Relaxed surfaces of La2Ti3O9 (C2/m)

Miller indices refer to the conventional cell with roughly a = 16.5 Å, b = 5.5 Å, c = 9.6 Å, beta = 125.0°. A slab's termination, or an adsorbate's site, needn't be the most stable one. Unless it was free, the lattice is the bulk crystal's, which may come from another functional.

A (101) slab (16 La, 72 O and 24 Ti atoms), relaxed in r2SCAN+rVV10 with the first 40 atoms held:
112
Lattice="5.4497 0 0 0 23.1723 0 0 0 26.6462" pbc="T T F"
O 1.356 3.223 11.456
O 4.093 3.223 11.456
O 1.307 14.946 11.676
O 4.143 14.946 11.676
Ti 0 13.488 11.976
O 0 7.799 12.086
La 2.725 7.799 12.086
O 0 19.385 12.086
La 2.725 19.385 12.086
Ti 0 2.109 12.196
O 1.307 0.652 12.496
O 4.143 0.652 12.496
O 1.356 12.374 12.716
O 4.093 12.374 12.716
O 2.725 5.4 12.919
Ti 2.725 11.058 12.907
La 0 16.802 13.023
O 2.725 16.753 13.026
Ti 2.725 22.626 13.041
O 1.319 21.319 13.323
O 4.131 21.319 13.323
O 1.406 9.741 13.6
O 4.044 9.741 13.6
Ti 0 8.435 13.883
O 0 14.307 13.898
La 2.725 14.258 13.9
O 0 2.488 14.005
Ti 0 20.003 14.017
O 1.368 18.686 14.207
O 4.081 18.686 14.207
O 1.418 7.237 14.427
O 4.032 7.237 14.427
Ti 2.725 5.779 14.728
La 0 0.09 14.838
O 2.725 0.09 14.838
La 0 11.676 14.838
O 2.725 11.676 14.838
Ti 2.725 17.572 14.947
O 1.418 16.115 15.248
O 4.032 16.115 15.248
O 0.211 13.436 7.713
O 4.157 2.039 8.279
O 1.283 2.112 8.339
Ti 0.014 0.825 8.52
O 5.404 6.185 8.493
La 2.739 6.475 8.626
O 1.391 10.644 8.579
O 0.015 17.562 8.576
O 3.969 11.098 8.691
Ti 0.117 11.976 8.676
O 1.403 22.574 8.931
O 4.089 22.557 8.951
La 0.242 15.289 9.117
La 5.422 3.873 9.335
O 2.86 4.276 9.3
O 2.613 15.543 9.317
O 4.088 8.415 9.396
Ti 2.823 9.942 9.433
Ti 2.738 21.287 9.392
O 1.604 8.199 9.793
O 1.38 20.04 9.881
O 4.081 20.037 9.885
Ti 0.009 18.555 9.99
La 2.741 1.362 10.058
Ti 5.437 7.246 10.069
O 0.129 12.894 10.262
O 5.448 1.166 10.367
O 1.28 5.81 10.681
O 3.872 6.167 10.716
Ti 2.755 16.126 10.973
O 1.337 17.499 10.957
O 4.099 17.518 10.953
La 0.01 21.839 11.015
Ti 2.66 4.579 11.171
O 2.731 21.94 11.163
O 2.777 10.2 11.266
O 1.353 4.665 15.502
Ti 5.402 3.321 15.598
O 4.1 4.773 15.621
La 2.741 9.255 15.656
Ti 5.399 14.934 15.833
O 0.086 8.996 15.877
O 0.482 20.698 15.894
O 4.076 13.545 16.088
O 1.428 13.56 16.084
O 1.169 1.907 16.211
O 4.034 2.174 16.335
La 0.02 6.546 16.509
Ti 2.638 0.722 16.735
O 2.519 6.628 16.741
O 2.387 18.076 16.83
Ti 2.745 12.407 16.921
Ti 1.981 19.796 16.991
O 4.151 10.923 17.071
O 1.425 10.855 17.154
O 1.291 22.725 17.34
O 4.264 22.969 17.279
O 3.584 20.472 17.385
La 2.453 15.461 17.512
Ti 5.202 21.32 17.467
La 2.675 4.009 17.582
Ti 0.026 9.745 17.568
O 0.187 15.505 17.554
O 0.157 3.86 17.763
O 4.063 8.381 17.996
La 0.047 1.636 18.317
O 2.513 1.774 18.432
Ti 2.67 7.315 18.444
O 1.108 8.27 18.366
O 2.723 13.344 18.387
O 0.88 20.166 18.379
O 2.91 5.73 19.197

A (311) slab (16 La, 72 O and 24 Ti atoms), relaxed in r2SCAN+rVV10 with the first 44 atoms held:
112
Lattice="10.9593 0 0 -0.0078 11.5683 0 0 0 26.6696" pbc="T T F"
O 0.044 7.694 11.835
O 10.92 11.558 11.828
Ti 5.419 1.965 11.876
La 2.656 3.859 11.944
Ti 5.522 5.731 11.898
Ti 5.423 9.627 11.937
Ti 10.845 1.921 11.991
O 0.016 3.851 11.968
Ti 10.745 5.817 12.031
La 2.652 7.689 11.984
O 5.292 7.697 11.96
La 2.65 11.558 11.964
La 8.13 11.558 11.964
O 5.264 3.854 12.094
Ti 10.848 9.583 12.053
O 5.339 11.558 12.101
O 1.367 1.977 13.242
O 1.405 9.629 13.211
O 9.409 9.762 13.224
O 4.013 1.916 13.335
O 9.493 1.916 13.335
O 1.316 5.699 13.283
O 3.978 5.819 13.301
O 6.659 1.855 13.427
O 9.568 5.639 13.445
O 4.04 9.582 13.368
O 6.702 9.702 13.387
O 6.613 5.772 13.459
O 2.679 3.843 14.569
Ti 8.129 5.818 14.617
Ti 8.232 9.584 14.638
O 2.754 11.547 14.575
Ti 8.14 1.912 14.678
La 5.368 3.843 14.705
La 10.848 3.843 14.705
Ti 2.595 5.774 14.732
O 2.726 7.704 14.709
La 5.366 7.712 14.685
La 5.362 11.541 14.725
O 8.002 11.55 14.701
Ti 2.606 1.868 14.794
O 8.057 3.843 14.841
O 7.974 7.707 14.835
Ti 2.496 9.67 14.772
O 1.383 5.783 7.994
O 1.393 9.635 7.964
O 4.365 5.977 8.088
O 4.383 9.464 8.133
O 9.603 9.527 8.131
O 0.942 1.929 8.242
O 9.606 5.992 8.207
La 0.304 7.716 8.788
O 8.328 3.755 8.865
O 8.327 0.245 8.985
La 0.071 4.146 9.011
Ti 2.932 5.713 9.024
Ti 2.907 9.697 9.013
La 0.024 11.295 9.019
O 7.765 7.749 9.099
La 5.347 7.688 9.242
Ti 2.44 1.919 9.253
O 2.663 3.783 9.314
Ti 8.254 9.541 9.281
O 2.629 0.052 9.355
Ti 8.272 5.723 9.366
Ti 8.167 2.017 9.474
O 2.703 7.713 9.477
O 6.576 5.752 10.434
O 9.697 1.929 10.461
O 1.122 9.694 10.595
O 6.689 9.848 10.583
O 4.013 1.908 10.738
O 9.381 5.623 10.746
O 1.171 5.663 10.651
O 9.365 9.837 10.691
O 6.969 1.837 10.799
O 1.424 1.942 10.79
O 3.882 5.802 10.82
O 3.843 9.629 10.863
O 4.132 5.853 15.984
O 1.159 9.706 16.041
O 6.569 9.747 15.976
O 6.648 1.83 16.052
O 4.048 1.885 16.052
O 1.108 2.08 16.096
O 6.851 5.754 16.147
O 9.561 5.36 16.222
O 9.327 1.988 16.349
O 3.875 9.538 16.287
O 1.3 5.805 16.42
O 9.235 9.569 16.557
Ti 10.825 1.872 17.337
Ti 10.913 9.936 17.313
Ti 5.426 1.905 17.443
O 5.347 3.794 17.443
La 2.569 7.687 17.376
O 5.376 7.75 17.431
Ti 5.492 9.634 17.429
Ti 10.788 5.383 17.542
La 7.928 11.545 17.536
La 7.812 3.964 17.618
O 5.341 11.551 17.57
Ti 5.125 5.75 17.729
La 7.943 7.531 17.65
O 10.535 0.154 18.004
O 10.597 3.556 18.107
O 0.62 8.766 18.396
O 6.967 1.915 18.543
O 7.016 9.608 18.525
O 9.903 6.424 18.59
O 6.776 5.743 18.696
O 3.683 6.114 18.653

A (42-1) slab (20 La, 90 O and 30 Ti atoms), relaxed in r2SCAN+rVV10 with the first 56 atoms held:
140
Lattice="8.6929 0 0 -0.1301 17.7055 0 0 0 27.9999" pbc="T T F"
La 6.891 4.207 11.792
O 2.478 13.017 11.817
Ti 0.649 14.017 11.948
O 0.674 5.062 11.969
O 4.982 13.955 12.041
O 6.187 6.662 12.335
O 7.622 14.617 12.263
O 1.771 15.51 12.325
Ti 6.047 15.614 12.301
La 8.622 7.587 12.533
O 4.211 16.44 12.533
O 2.365 8.512 12.731
O 6.651 17.37 12.741
O 0.93 0.557 12.803
Ti 2.374 17.266 12.765
O 3.57 1.22 13.025
Ti 7.903 1.157 13.117
O 7.878 10.113 13.097
O 6.074 2.157 13.249
La 1.661 10.968 13.273
O 8.59 2.992 13.407
Ti 4.272 2.971 13.475
O 4.214 11.896 13.499
O 2.562 3.793 13.662
La 6.844 12.646 13.662
Ti 0.853 4.615 13.848
O 0.781 13.395 13.824
O 5.227 4.594 13.916
La 3.334 14.324 14.05
O 7.744 5.429 14.074
Ti 5.915 6.429 14.206
O 5.809 15.179 14.227
O 1.555 6.366 14.298
O 4.195 7.029 14.521
O 7.037 7.921 14.583
Ti 2.62 8.025 14.558
O 2.629 16.78 14.593
La 5.195 -0.001 14.79
O 0.784 8.851 14.79
O 7.631 0.923 14.988
Ti 7.64 9.678 15.023
O 3.223 9.782 14.998
O 6.065 10.674 15.06
O 0.012 11.337 15.283
O 4.451 2.524 15.354
Ti 4.345 11.274 15.375
La 6.926 3.379 15.531
O 2.517 12.274 15.507
Ti 0.714 13.088 15.733
O 5.033 13.109 15.665
O 0.786 4.308 15.757
La 3.416 5.057 15.919
O 7.698 13.91 15.919
O 6.047 5.807 16.082
Ti 5.988 14.732 16.106
O 1.67 14.711 16.174
O 4.693 4.163 7.909
La 6.672 5.37 8.106
O 0.358 6.152 8.167
O 3.033 16.704 8.427
O 6.301 7.623 8.589
O 0.835 1.167 8.871
O 6.398 1.487 8.941
La 8.579 8.472 8.946
Ti 2.548 0.508 9.049
O 2.487 9.614 9.026
O 7.633 10.654 9.257
O 3.621 1.992 9.357
Ti 7.969 2.023 9.371
O 8.071 3.888 9.444
La 5.062 10.204 9.402
Ti 4.039 3.887 9.509
La 1.61 11.848 9.734
O 3.975 12.419 9.656
O 2.28 4.369 9.792
Ti 0.793 5.582 9.83
O 5.362 5.313 10.089
O 1.096 14.12 10.114
La 3.356 15.244 10.295
O 7.76 6.328 10.374
O 1.526 7.231 10.357
Ti 5.895 7.185 10.542
O 4.323 8.159 10.477
O 5.627 16.153 10.547
O 2.709 -0.001 10.803
Ti 2.583 8.815 10.795
O 6.935 8.764 10.884
La 5.31 0.73 10.991
O 0.738 9.664 10.99
O 7.804 1.846 11.186
Ti 7.657 10.572 11.207
O 3.273 10.552 11.299
O 5.944 11.353 11.363
O 4.366 3.261 11.502
La 1.818 2.606 11.589
O -0.036 12.136 11.608
Ti 4.232 12.287 11.602
O 4.181 15.534 16.303
La 8.617 6.75 16.482
O 2.481 7.54 16.471
O 6.552 16.509 16.471
Ti 2.39 16.587 16.558
O 0.64 17.138 16.823
O 7.771 9.26 16.875
O 3.614 0.383 16.966
Ti 7.855 0.427 17.087
O 5.975 1.24 17.229
Ti 4.271 2.198 17.157
La 1.579 10.08 17.175
O 8.587 2.152 17.314
O 4.147 11.002 17.256
O 2.612 3.035 17.439
Ti 0.814 3.771 17.513
O 5.199 3.802 17.477
O 0.786 12.497 17.576
O 7.773 4.662 17.683
La 3.293 13.5 17.831
O 1.651 5.488 17.911
Ti 5.983 5.641 17.903
O 5.813 14.357 18.021
O 4.223 6.183 18.142
Ti 2.577 7.239 18.266
O 2.607 15.924 18.31
O 6.932 7.118 18.424
O 0.807 8.001 18.392
La 0.204 15.317 18.421
La 5.125 16.691 18.514
Ti 7.534 9.031 18.675
O 7.507 17.267 18.705
O 3.314 8.852 18.793
Ti 4.284 10.513 18.988
O 5.919 9.685 19.216
O 8.584 10.415 19.22
O 2.418 11.284 19.198
Ti 0.764 12.234 19.394
O 4.798 12.292 19.618
O 1.669 13.789 19.612
Ti 6.04 13.656 19.727
O 7.838 13.303 19.78
O 5.523 15.194 20.39
